Relaxed surfaces of BPt3Cu2 (Cmcm)

Miller indices refer to the conventional cell with roughly a = 2.8 Å, b = 9.1 Å, c = 12.2 Å. A slab's termination, or an adsorbate's site, needn't be the most stable one. Unless it was free, the lattice is the bulk crystal's, which may come from another functional.

A (023) slab (6 B, 12 Cu and 18 Pt atoms), relaxed in RPBE:
36
Lattice="2.8387 0 0 1.4193 18.5019 0 0 0 23.2096" pbc="T T F"
Cu 1.42 18.225 7.451
Cu 1.42 8.993 7.641
Pt 1.419 1.824 7.91
Pt 2.839 4.181 8.186
B 2.839 12.96 8.226
Pt 1.42 11.461 8.349
Pt 2.838 7.062 8.743
Pt 1.419 14.378 8.692
Pt 2.839 16.81 9.148
B 1.419 5.48 9.155
Cu 2.839 9.568 9.7
Cu 2.838 0.703 9.888
Cu 1.419 2.976 10.288
Cu 2.839 12.554 10.518
B 1.419 16.621 10.837
Pt 2.839 5.217 10.914
Pt 1.419 7.746 11.309
Pt 2.839 15.037 11.427
Pt 1.419 10.603 11.782
Pt 2.839 17.894 11.9
Pt 2.838 1.921 12.295
B 2.839 9.02 12.372
Cu 1.419 13.087 12.692
Cu 1.42 4.163 12.922
Cu 2.839 6.436 13.321
Cu 1.419 16.073 13.51
B 1.419 1.658 14.055
Pt 1.419 8.83 14.061
Pt 2.839 0.077 14.466
Pt 2.839 11.263 14.518
Pt 2.838 14.179 14.861
Pt 2.838 2.958 15.023
B 1.419 12.681 14.983
Pt 1.419 5.315 15.299
Cu 2.838 16.647 15.568
Cu 2.838 7.415 15.759

A (023) slab with OH added as an adsorbate (18 B, 36 Cu, 1 H, 1 O and 54 Pt atoms), relaxed in RPBE with the first 57 atoms held:
110
Lattice="8.5161 0 0 1.4193 18.5019 0 0 0 23.2096" pbc="T T F"
Cu 1.42 18.225 6.201
Cu 4.258 18.225 6.201
Cu 7.097 18.225 6.201
Cu 1.42 8.993 6.391
Cu 4.258 8.993 6.391
Cu 7.097 8.993 6.391
Pt 1.419 1.824 6.66
Pt 4.258 1.824 6.66
Pt 7.097 1.824 6.66
Pt 2.839 4.181 6.936
Pt 5.678 4.181 6.936
Pt 8.516 4.181 6.936
B 2.839 12.96 6.976
B 5.677 12.96 6.976
B 8.516 12.96 6.976
Pt 1.42 11.461 7.099
Pt 4.258 11.461 7.099
Pt 7.097 11.461 7.099
Pt 1.419 14.378 7.442
Pt 4.258 14.378 7.442
Pt 7.096 14.378 7.442
Pt 2.838 7.062 7.493
Pt 5.677 7.062 7.493
Pt 8.516 7.062 7.493
B 1.419 5.48 7.905
B 4.258 5.48 7.905
B 7.097 5.48 7.905
Pt 2.839 16.81 7.898
Pt 5.677 16.81 7.898
Pt 8.516 16.81 7.898
Cu 2.839 9.568 8.45
Cu 5.678 9.568 8.45
Cu 8.516 9.568 8.45
Cu 2.838 0.703 8.638
Cu 5.677 0.703 8.638
Cu 8.516 0.703 8.638
Cu 1.419 2.976 9.038
Cu 4.258 2.976 9.038
Cu 7.097 2.976 9.038
Cu 2.839 12.554 9.268
Cu 5.677 12.554 9.268
Cu 8.516 12.554 9.268
B 1.419 16.621 9.587
B 4.258 16.621 9.587
B 7.097 16.621 9.587
Pt 2.839 5.217 9.664
Pt 5.678 5.217 9.664
Pt 8.517 5.217 9.664
Pt 1.419 7.746 10.059
Pt 4.258 7.746 10.059
Pt 7.097 7.746 10.059
Pt 2.839 15.037 10.177
Pt 5.677 15.037 10.177
Pt 8.516 15.037 10.177
Pt 1.419 10.603 10.532
Pt 4.258 10.603 10.532
Pt 7.097 10.603 10.532
Pt 2.84 17.906 10.675
Pt 5.672 17.893 10.659
Pt 8.524 17.893 10.66
Pt 2.833 1.888 11.015
Pt 5.675 1.914 11.01
Pt 8.518 1.887 11.017
B 2.838 9.015 11.131
B 5.676 9.015 11.131
B 8.515 9.014 11.131
Cu 1.416 13.084 11.434
Cu 4.261 13.084 11.434
Cu 7.097 13.085 11.436
Cu 1.417 4.07 11.661
Cu 4.236 4.122 11.654
Cu 7.116 4.123 11.655
Cu 2.839 6.413 12.06
Cu 5.673 6.403 12.069
Cu 8.513 6.414 12.061
Cu 7.1 16.084 12.246
Cu 1.436 16.116 12.259
Cu 4.245 16.112 12.258
B 4.201 1.654 12.726
B 7.155 1.658 12.727
Pt 1.416 8.833 12.814
Pt 4.254 8.833 12.816
Pt 7.093 8.827 12.816
Pt 5.687 0.1 13.175
Pt 5.678 11.272 13.247
Pt 8.513 11.273 13.246
Pt 0.042 0.13 13.33
Pt 2.82 0.117 13.313
Pt 2.837 11.273 13.251
Pt 2.837 14.184 13.58
Pt 5.676 14.195 13.594
Pt 8.514 14.198 13.596
Pt 5.67 2.91 13.73
B 1.413 12.692 13.711
B 4.261 12.691 13.713
B 7.096 12.696 13.712
Pt 2.792 2.876 13.79
Pt 8.542 2.888 13.79
Pt 1.415 5.248 14.015
Pt 4.24 5.236 14.036
Pt 7.102 5.24 14.034
Cu 2.842 16.623 14.339
Cu 5.682 16.675 14.28
Cu 8.53 16.68 14.282
Cu 5.67 7.349 14.461
Cu 2.834 7.361 14.472
Cu 8.514 7.361 14.472
B 1.422 1.262 14.628
O 1.405 1.07 15.999
H 1.756 1.829 16.494

A (023) slab with O2H added as an adsorbate (18 B, 36 Cu, 1 H, 2 O and 54 Pt atoms), relaxed in RPBE with the first 57 atoms held:
111
Lattice="8.5161 0 0 1.4193 18.5019 0 0 0 23.2096" pbc="T T F"
Cu 1.42 18.225 6.201
Cu 4.258 18.225 6.201
Cu 7.097 18.225 6.201
Cu 1.42 8.993 6.391
Cu 4.258 8.993 6.391
Cu 7.097 8.993 6.391
Pt 1.419 1.824 6.66
Pt 4.258 1.824 6.66
Pt 7.097 1.824 6.66
Pt 2.839 4.181 6.936
Pt 5.678 4.181 6.936
Pt 8.516 4.181 6.936
B 2.839 12.96 6.976
B 5.677 12.96 6.976
B 8.516 12.96 6.976
Pt 1.42 11.461 7.099
Pt 4.258 11.461 7.099
Pt 7.097 11.461 7.099
Pt 1.419 14.378 7.442
Pt 4.258 14.378 7.442
Pt 7.096 14.378 7.442
Pt 2.838 7.062 7.493
Pt 5.677 7.062 7.493
Pt 8.516 7.062 7.493
B 1.419 5.48 7.905
B 4.258 5.48 7.905
B 7.097 5.48 7.905
Pt 2.839 16.81 7.898
Pt 5.677 16.81 7.898
Pt 8.516 16.81 7.898
Cu 2.839 9.568 8.45
Cu 5.678 9.568 8.45
Cu 8.516 9.568 8.45
Cu 2.838 0.703 8.638
Cu 5.677 0.703 8.638
Cu 8.516 0.703 8.638
Cu 1.419 2.976 9.038
Cu 4.258 2.976 9.038
Cu 7.097 2.976 9.038
Cu 2.839 12.554 9.268
Cu 5.677 12.554 9.268
Cu 8.516 12.554 9.268
B 1.419 16.621 9.587
B 4.258 16.621 9.587
B 7.097 16.621 9.587
Pt 2.839 5.217 9.664
Pt 5.678 5.217 9.664
Pt 8.517 5.217 9.664
Pt 1.419 7.746 10.059
Pt 4.258 7.746 10.059
Pt 7.097 7.746 10.059
Pt 2.839 15.037 10.177
Pt 5.677 15.037 10.177
Pt 8.516 15.037 10.177
Pt 1.419 10.603 10.532
Pt 4.258 10.603 10.532
Pt 7.097 10.603 10.532
Pt 2.839 17.89 10.651
Pt 5.677 17.885 10.657
Pt 8.515 17.892 10.65
Pt 2.839 1.91 11.048
Pt 5.678 1.91 11.047
Pt 8.516 1.907 11.05
B 2.838 9.013 11.13
B 5.678 9.012 11.139
B 8.513 9.017 11.127
Cu 1.418 13.078 11.441
Cu 4.251 13.088 11.429
Cu 7.103 13.086 11.428
Cu 1.42 4.149 11.666
Cu 7.096 4.149 11.666
Cu 4.26 4.15 11.667
Cu 2.842 6.443 12.066
Cu 8.511 6.442 12.065
Cu 5.676 6.452 12.066
Cu 1.424 16.077 12.245
Cu 4.25 16.051 12.259
Cu 7.101 16.06 12.26
B 1.419 1.634 12.816
B 4.256 1.638 12.812
B 7.1 1.634 12.814
Pt 1.414 8.845 12.819
Pt 4.249 8.864 12.819
Pt 7.102 8.873 12.824
Pt 2.837 0.055 13.218
Pt 5.675 0.06 13.222
Pt 8.517 0.056 13.229
Pt 2.82 11.3 13.197
Pt 5.701 11.292 13.241
Pt 8.595 11.311 13.277
Pt 8.555 14.151 13.532
Pt 2.77 14.118 13.562
Pt 5.669 14.161 13.585
B 4.232 12.682 13.695
B 7.132 12.697 13.696
Pt 2.841 2.943 13.774
Pt 5.679 2.942 13.774
Pt 8.518 2.942 13.776
Pt 1.418 5.304 14.032
Pt 4.259 5.304 14.035
Pt 7.093 5.303 14.033
Cu 2.843 16.594 14.301
Cu 5.675 16.625 14.315
Cu 8.514 16.61 14.306
Cu 2.84 7.411 14.497
Cu 5.677 7.417 14.487
Cu 8.509 7.41 14.495
B 1.429 12.577 14.457
H 8.763 11.068 15.739
O 1.529 12.524 15.84
O 9.204 11.502 16.514

A (023) slab (18 B, 36 Cu and 54 Pt atoms), relaxed in RPBE with the first 57 atoms held:
108
Lattice="8.5161 0 0 1.4193 18.5019 0 0 0 23.2096" pbc="T T F"
Cu 1.42 18.225 6.201
Cu 4.258 18.225 6.201
Cu 7.097 18.225 6.201
Cu 1.42 8.993 6.391
Cu 4.258 8.993 6.391
Cu 7.097 8.993 6.391
Pt 1.419 1.824 6.66
Pt 4.258 1.824 6.66
Pt 7.097 1.824 6.66
Pt 2.839 4.181 6.936
Pt 5.678 4.181 6.936
Pt 8.516 4.181 6.936
B 2.839 12.96 6.976
B 5.677 12.96 6.976
B 8.516 12.96 6.976
Pt 1.42 11.461 7.099
Pt 4.258 11.461 7.099
Pt 7.097 11.461 7.099
Pt 1.419 14.378 7.442
Pt 4.258 14.378 7.442
Pt 7.096 14.378 7.442
Pt 2.838 7.062 7.493
Pt 5.677 7.062 7.493
Pt 8.516 7.062 7.493
B 1.419 5.48 7.905
B 4.258 5.48 7.905
B 7.097 5.48 7.905
Pt 2.839 16.81 7.898
Pt 5.677 16.81 7.898
Pt 8.516 16.81 7.898
Cu 2.839 9.568 8.45
Cu 5.678 9.568 8.45
Cu 8.516 9.568 8.45
Cu 2.838 0.703 8.638
Cu 5.677 0.703 8.638
Cu 8.516 0.703 8.638
Cu 1.419 2.976 9.038
Cu 4.258 2.976 9.038
Cu 7.097 2.976 9.038
Cu 2.839 12.554 9.268
Cu 5.677 12.554 9.268
Cu 8.516 12.554 9.268
B 1.419 16.621 9.587
B 4.258 16.621 9.587
B 7.097 16.621 9.587
Pt 2.839 5.217 9.664
Pt 5.678 5.217 9.664
Pt 8.517 5.217 9.664
Pt 1.419 7.746 10.059
Pt 4.258 7.746 10.059
Pt 7.097 7.746 10.059
Pt 2.839 15.037 10.177
Pt 5.677 15.037 10.177
Pt 8.516 15.037 10.177
Pt 1.419 10.603 10.532
Pt 4.258 10.603 10.532
Pt 7.097 10.603 10.532
Pt 2.837 17.892 10.649
Pt 5.676 17.892 10.649
Pt 8.514 17.892 10.65
Pt 2.838 1.914 11.047
Pt 5.677 1.914 11.047
Pt 8.516 1.914 11.047
B 2.838 9.015 11.126
B 5.677 9.016 11.125
B 8.515 9.015 11.127
Cu 1.42 13.086 11.438
Cu 4.259 13.085 11.439
Cu 7.096 13.085 11.439
Cu 1.42 4.154 11.669
Cu 4.259 4.154 11.669
Cu 7.098 4.154 11.669
Cu 2.839 6.44 12.069
Cu 5.677 6.44 12.069
Cu 8.516 6.44 12.069
Cu 1.42 16.081 12.258
Cu 4.259 16.08 12.258
Cu 7.096 16.08 12.258
B 1.421 1.65 12.812
B 4.259 1.65 12.812
B 7.098 1.65 12.811
Pt 1.418 8.835 12.812
Pt 4.257 8.835 12.812
Pt 7.095 8.835 12.812
Pt 2.839 0.072 13.22
Pt 5.678 0.072 13.22
Pt 8.516 0.072 13.22
Pt 2.841 11.27 13.253
Pt 5.68 11.269 13.263
Pt 8.518 11.27 13.253
Pt 2.839 14.184 13.604
Pt 5.678 14.183 13.605
Pt 8.516 14.185 13.604
B 1.42 12.687 13.722
B 4.259 12.686 13.725
B 7.098 12.686 13.725
Pt 2.843 2.952 13.779
Pt 5.681 2.952 13.779
Pt 8.52 2.952 13.779
Pt 1.419 5.311 14.041
Pt 4.258 5.311 14.041
Pt 7.096 5.311 14.041
Cu 2.839 16.647 14.324
Cu 5.678 16.647 14.324
Cu 8.517 16.648 14.324
Cu 2.838 7.416 14.505
Cu 5.676 7.417 14.505
Cu 8.515 7.416 14.505

A (023) slab with O2H added as an adsorbate (18 B, 36 Cu, 1 H, 2 O and 54 Pt atoms), relaxed in RPBE with the first 57 atoms held:
111
Lattice="8.5161 0 0 1.4193 18.5019 0 0 0 23.2096" pbc="T T F"
Cu 1.42 18.225 6.201
Cu 4.258 18.225 6.201
Cu 7.097 18.225 6.201
Cu 1.42 8.993 6.391
Cu 4.258 8.993 6.391
Cu 7.097 8.993 6.391
Pt 1.419 1.824 6.66
Pt 4.258 1.824 6.66
Pt 7.097 1.824 6.66
Pt 2.839 4.181 6.936
Pt 5.678 4.181 6.936
Pt 8.516 4.181 6.936
B 2.839 12.96 6.976
B 5.677 12.96 6.976
B 8.516 12.96 6.976
Pt 1.42 11.461 7.099
Pt 4.258 11.461 7.099
Pt 7.097 11.461 7.099
Pt 1.419 14.378 7.442
Pt 4.258 14.378 7.442
Pt 7.096 14.378 7.442
Pt 2.838 7.062 7.493
Pt 5.677 7.062 7.493
Pt 8.516 7.062 7.493
B 1.419 5.48 7.905
B 4.258 5.48 7.905
B 7.097 5.48 7.905
Pt 2.839 16.81 7.898
Pt 5.677 16.81 7.898
Pt 8.516 16.81 7.898
Cu 2.839 9.568 8.45
Cu 5.678 9.568 8.45
Cu 8.516 9.568 8.45
Cu 2.838 0.703 8.638
Cu 5.677 0.703 8.638
Cu 8.516 0.703 8.638
Cu 1.419 2.976 9.038
Cu 4.258 2.976 9.038
Cu 7.097 2.976 9.038
Cu 2.839 12.554 9.268
Cu 5.677 12.554 9.268
Cu 8.516 12.554 9.268
B 1.419 16.621 9.587
B 4.258 16.621 9.587
B 7.097 16.621 9.587
Pt 2.839 5.217 9.664
Pt 5.678 5.217 9.664
Pt 8.517 5.217 9.664
Pt 1.419 7.746 10.059
Pt 4.258 7.746 10.059
Pt 7.097 7.746 10.059
Pt 2.839 15.037 10.177
Pt 5.677 15.037 10.177
Pt 8.516 15.037 10.177
Pt 1.419 10.603 10.532
Pt 4.258 10.603 10.532
Pt 7.097 10.603 10.532
Pt 2.84 17.907 10.671
Pt 5.671 17.897 10.652
Pt 8.525 17.886 10.663
Pt 2.832 1.911 10.999
Pt 5.683 1.915 11.014
Pt 8.518 1.896 11.016
B 2.839 9.012 11.134
B 5.675 9.013 11.131
B 8.517 9.013 11.13
Cu 1.393 13.074 11.414
Cu 4.267 13.067 11.416
Cu 7.116 13.076 11.42
Cu 1.413 4.082 11.667
Cu 4.239 4.131 11.658
Cu 7.121 4.129 11.658
Cu 2.842 6.418 12.063
Cu 5.676 6.41 12.067
Cu 8.514 6.418 12.062
Cu 1.473 16.139 12.286
Cu 4.258 16.123 12.266
Cu 7.049 16.117 12.279
B 4.197 1.669 12.728
B 7.16 1.651 12.736
Pt 1.421 8.822 12.815
Pt 4.256 8.836 12.819
Pt 7.094 8.82 12.811
Pt 2.808 0.122 13.175
Pt 5.667 0.105 13.18
Pt 8.517 11.259 13.234
Pt 0.026 0.121 13.296
Pt 2.837 11.262 13.281
Pt 5.689 11.258 13.284
Pt 2.833 14.164 13.483
Pt 5.686 14.183 13.509
Pt 8.517 14.21 13.572
Pt 5.683 2.915 13.727
B 1.4 12.689 13.698
B 4.267 12.685 13.694
B 7.113 12.696 13.698
Pt 2.817 2.91 13.763
Pt 8.549 2.892 13.789
Pt 4.253 5.249 14.034
Pt 7.106 5.245 14.033
Pt 1.415 5.264 14.014
Cu 8.513 16.687 14.288
Cu 5.69 16.682 14.444
Cu 2.845 7.367 14.484
Cu 5.678 7.356 14.472
Cu 8.508 7.369 14.486
Cu 2.823 16.582 14.457
B 1.404 1.295 14.69
O 4.264 16.835 15.773
O 1.575 1.026 15.922
H 4.128 17.752 16.097

A (023) slab with O2H added as an adsorbate (18 B, 36 Cu, 1 H, 2 O and 54 Pt atoms), relaxed in RPBE with the first 57 atoms held:
111
Lattice="8.5161 0 0 1.4193 18.5019 0 0 0 23.2096" pbc="T T F"
Cu 1.42 18.225 6.201
Cu 4.258 18.225 6.201
Cu 7.097 18.225 6.201
Cu 1.42 8.993 6.391
Cu 4.258 8.993 6.391
Cu 7.097 8.993 6.391
Pt 1.419 1.824 6.66
Pt 4.258 1.824 6.66
Pt 7.097 1.824 6.66
Pt 2.839 4.181 6.936
Pt 5.678 4.181 6.936
Pt 8.516 4.181 6.936
B 2.839 12.96 6.976
B 5.677 12.96 6.976
B 8.516 12.96 6.976
Pt 1.42 11.461 7.099
Pt 4.258 11.461 7.099
Pt 7.097 11.461 7.099
Pt 1.419 14.378 7.442
Pt 4.258 14.378 7.442
Pt 7.096 14.378 7.442
Pt 2.838 7.062 7.493
Pt 5.677 7.062 7.493
Pt 8.516 7.062 7.493
B 1.419 5.48 7.905
B 4.258 5.48 7.905
B 7.097 5.48 7.905
Pt 2.839 16.81 7.898
Pt 5.677 16.81 7.898
Pt 8.516 16.81 7.898
Cu 2.839 9.568 8.45
Cu 5.678 9.568 8.45
Cu 8.516 9.568 8.45
Cu 2.838 0.703 8.638
Cu 5.677 0.703 8.638
Cu 8.516 0.703 8.638
Cu 1.419 2.976 9.038
Cu 4.258 2.976 9.038
Cu 7.097 2.976 9.038
Cu 2.839 12.554 9.268
Cu 5.677 12.554 9.268
Cu 8.516 12.554 9.268
B 1.419 16.621 9.587
B 4.258 16.621 9.587
B 7.097 16.621 9.587
Pt 2.839 5.217 9.664
Pt 5.678 5.217 9.664
Pt 8.517 5.217 9.664
Pt 1.419 7.746 10.059
Pt 4.258 7.746 10.059
Pt 7.097 7.746 10.059
Pt 2.839 15.037 10.177
Pt 5.677 15.037 10.177
Pt 8.516 15.037 10.177
Pt 1.419 10.603 10.532
Pt 4.258 10.603 10.532
Pt 7.097 10.603 10.532
Pt 2.839 17.906 10.667
Pt 5.669 17.888 10.665
Pt 8.523 17.894 10.658
Pt 2.838 1.893 11.019
Pt 5.677 1.919 11.017
Pt 8.515 1.894 11.022
B 2.839 9.013 11.13
B 5.678 9.011 11.14
B 8.513 9.018 11.127
Cu 1.416 13.076 11.436
Cu 4.254 13.087 11.427
Cu 7.102 13.084 11.425
Cu 1.42 4.077 11.67
Cu 4.236 4.132 11.663
Cu 7.119 4.131 11.661
Cu 2.841 6.426 12.059
Cu 5.676 6.437 12.066
Cu 8.511 6.425 12.057
Cu 1.427 16.096 12.246
Cu 7.098 16.066 12.248
Cu 4.246 16.068 12.26
B 4.225 1.663 12.714
B 7.128 1.659 12.716
Pt 1.414 8.843 12.816
Pt 4.248 8.859 12.82
Pt 7.104 8.866 12.824
Pt 5.672 0.091 13.195
Pt 2.821 11.298 13.194
Pt 5.702 11.288 13.243
Pt 2.851 0.066 13.288
Pt 8.495 0.066 13.299
Pt 8.592 11.312 13.265
Pt 2.77 14.113 13.543
Pt 8.553 14.155 13.523
Pt 5.67 14.164 13.581
Pt 5.678 2.925 13.749
B 4.235 12.68 13.691
B 7.132 12.699 13.692
Pt 2.849 2.891 13.828
Pt 8.508 2.891 13.83
B 1.419 1.38 13.972
Pt 1.417 5.265 14.011
Pt 4.257 5.278 14.029
Pt 7.092 5.276 14.026
Cu 2.841 16.571 14.302
Cu 5.703 16.63 14.303
Cu 8.48 16.613 14.295
B 1.424 12.576 14.446
Cu 2.828 7.382 14.475
Cu 5.678 7.401 14.476
Cu 8.518 7.378 14.472
H 8.703 11.128 15.754
O 1.534 12.523 15.829
O 9.146 11.573 16.52

A (023) slab (18 B, 36 Cu and 54 Pt atoms), relaxed in RPBE with the first 57 atoms held:
108
Lattice="8.5161 0 0 1.4193 18.5019 0 0 0 23.2096" pbc="T T F"
Cu 1.42 18.225 6.201
Cu 4.258 18.225 6.201
Cu 7.097 18.225 6.201
Cu 1.42 8.993 6.391
Cu 4.258 8.993 6.391
Cu 7.097 8.993 6.391
Pt 1.419 1.824 6.66
Pt 4.258 1.824 6.66
Pt 7.097 1.824 6.66
Pt 2.839 4.181 6.936
Pt 5.678 4.181 6.936
Pt 8.516 4.181 6.936
B 2.839 12.96 6.976
B 5.677 12.96 6.976
B 8.516 12.96 6.976
Pt 1.42 11.461 7.099
Pt 4.258 11.461 7.099
Pt 7.097 11.461 7.099
Pt 1.419 14.378 7.442
Pt 4.258 14.378 7.442
Pt 7.096 14.378 7.442
Pt 2.838 7.062 7.493
Pt 5.677 7.062 7.493
Pt 8.516 7.062 7.493
B 1.419 5.48 7.905
B 4.258 5.48 7.905
B 7.097 5.48 7.905
Pt 2.839 16.81 7.898
Pt 5.677 16.81 7.898
Pt 8.516 16.81 7.898
Cu 2.839 9.568 8.45
Cu 5.678 9.568 8.45
Cu 8.516 9.568 8.45
Cu 2.838 0.703 8.638
Cu 5.677 0.703 8.638
Cu 8.516 0.703 8.638
Cu 1.419 2.976 9.038
Cu 4.258 2.976 9.038
Cu 7.097 2.976 9.038
Cu 2.839 12.554 9.268
Cu 5.677 12.554 9.268
Cu 8.516 12.554 9.268
B 1.419 16.621 9.587
B 4.258 16.621 9.587
B 7.097 16.621 9.587
Pt 2.839 5.217 9.664
Pt 5.678 5.217 9.664
Pt 8.517 5.217 9.664
Pt 1.419 7.746 10.059
Pt 4.258 7.746 10.059
Pt 7.097 7.746 10.059
Pt 2.839 15.037 10.177
Pt 5.677 15.037 10.177
Pt 8.516 15.037 10.177
Pt 1.419 10.603 10.532
Pt 4.258 10.603 10.532
Pt 7.097 10.603 10.532
Pt 2.837 17.908 10.666
Pt 5.668 17.895 10.657
Pt 8.522 17.895 10.657
Pt 2.838 1.898 11.018
Pt 5.678 1.924 11.016
Pt 8.517 1.9 11.019
B 2.838 9.016 11.127
B 5.676 9.014 11.127
B 8.515 9.016 11.126
Cu 1.417 13.084 11.435
Cu 4.262 13.084 11.436
Cu 7.095 13.083 11.435
Cu 1.42 4.081 11.673
Cu 4.236 4.135 11.665
Cu 7.122 4.135 11.665
Cu 2.838 6.423 12.061
Cu 5.677 6.425 12.069
Cu 8.517 6.423 12.061
Cu 7.095 16.088 12.246
Cu 1.424 16.098 12.258
Cu 4.254 16.097 12.259
B 4.228 1.677 12.712
B 7.128 1.679 12.714
Pt 1.417 8.834 12.811
Pt 4.254 8.83 12.813
Pt 7.096 8.826 12.811
Pt 5.676 0.104 13.194
Pt 2.857 0.083 13.288
Pt 8.496 0.084 13.286
Pt 2.839 11.27 13.251
Pt 5.679 11.263 13.256
Pt 8.513 11.267 13.25
Pt 2.838 14.176 13.586
Pt 5.678 14.188 13.599
Pt 8.512 14.187 13.593
B 1.413 12.685 13.715
B 4.264 12.684 13.719
B 7.094 12.687 13.719
Pt 2.851 2.901 13.833
Pt 5.681 2.936 13.754
Pt 8.511 2.902 13.836
B 1.42 1.39 13.974
Pt 1.419 5.273 14.02
Pt 4.256 5.285 14.035
Pt 7.096 5.284 14.035
Cu 2.839 16.624 14.322
Cu 5.709 16.653 14.312
Cu 8.485 16.65 14.31
Cu 2.827 7.386 14.484
Cu 5.676 7.4 14.494
Cu 8.524 7.385 14.484
